Relaxed structures: ZrVTe4

Sheets with different numbers of (100) layers were taken from layered ZrVTe4, stacked as in the bulk. Indices refer to the conventional cell of the ordered crystal (P2/m). On the hexagonal axes of the simpler crystal in which V and Zr aren't told apart, (100) is of the type {0001}. Each sheet stands free in vacuum, and its atoms and in-plane lattice relaxed.

ZrVTe4 (P2/m), spin-polarized, relaxed in rVV10:
{"group": "P2/m", "cell": {"a": 6.649, "b": 3.868, "c": 6.746, "beta": 90.19}, "sites": [["Te", "2m", 0.2569, 0, 0.6527], ["Te", "2n", 0.2717, 0.5, 0.1787], ["V", "1f", 0, 0.5, 0.5], ["Zr", "1a", 0, 0, 0]]}

A sheet of ZrVTe4 (P2/m), 1 layer, spin-polarized, relaxed in r2SCAN+D3(BJ):
6
Lattice="6.6129 0 0 0 3.8002 0 0 0 16.6104" pbc="T T F"
Te 1.162 1.9 6.494
Te 4.308 0 6.581
Zr 0 0 8.305
V 3.306 1.9 8.305
Te 2.304 0 10.029
Te 5.451 1.9 10.116

A sheet of ZrVTe4 (P2/m), 1 layer, spin-polarized, relaxed in rVV10:
6
Lattice="6.6465 0 0 0 3.8482 0 0 0 16.6104" pbc="T T F"
Te 1.178 1.924 6.474
Te 4.327 0 6.564
Zr 0 0 8.305
V 3.323 1.924 8.305
Te 2.32 0 10.047
Te 5.468 1.924 10.136

A sheet of ZrVTe4 (P2/m), 2 layers, spin-polarized, relaxed in r2SCAN+D3(BJ):
12
Lattice="6.6294 0 0 0 3.7979 0 0 0 23.2471" pbc="T T F"
Te 1.178 1.899 6.462
Te 4.315 0 6.55
Zr 6.623 0 8.261
V 3.32 1.899 8.292
Te 2.303 0 9.981
Te 5.472 1.899 10.071
Te 1.19 1.899 13.176
Te 4.359 0 13.266
Zr 0.039 0 14.986
V 3.342 1.899 14.955
Te 2.347 0 16.697
Te 5.484 1.899 16.786

A sheet of ZrVTe4 (P2/m), 2 layers, spin-polarized, relaxed in rVV10:
12
Lattice="6.6905 0 0 0 3.8497 0 0 0 23.2471" pbc="T T F"
Te 1.206 1.925 6.438
Te 4.353 0 6.525
Zr 6.683 0 8.248
V 3.358 1.925 8.289
Te 2.329 0 9.985
Te 5.518 1.925 10.084
Te 1.206 1.925 13.163
Te 4.395 0 13.262
Zr 0.041 0 14.999
V 3.365 1.925 14.958
Te 2.37 0 16.722
Te 5.518 1.925 16.809
